Relaxed surfaces of PbGaF5 (P212121)

Miller indices refer to the conventional cell with roughly a = 13.6 Å, b = 5.5 Å, c = 5.0 Å. A slab's termination, or an adsorbate's site, needn't be the most stable one. Unless it was free, the lattice is the bulk crystal's, which may come from another functional.

A (100) slab (20 F, 4 Ga and 4 Pb atoms), relaxed in r2SCAN:
28
Lattice="4.9513 0 0 0 5.5046 0 0 0 25.815" pbc="T T F"
F 1.801 3.496 7.221
F 4.343 4.622 7.208
F 4.536 1.866 7.412
Pb 2.494 0.404 7.578
Ga 0.27 3.346 8.25
F 0.973 4.771 9.327
F 1.281 2.138 9.455
F 3.755 3.362 9.536
F 3.425 0.682 9.71
Ga 2.759 2.169 10.669
F 2.076 3.604 11.642
Pb 0.064 4.998 11.622
F 1.878 0.974 11.848
F 4.216 2.093 11.827
F 0.598 3.726 13.967
F 3.211 4.845 13.988
F 0.399 0.852 14.173
Pb 2.412 2.245 14.193
Ga 4.668 4.921 15.146
F 4.002 3.434 16.105
F 3.672 0.61 16.279
F 1.194 4.89 16.36
F 1.502 2.018 16.488
Ga 2.206 0.594 17.565
Pb 4.933 3.156 18.237
F 2.891 4.619 18.403
F 0.674 0.743 18.594
F 3.084 1.869 18.607
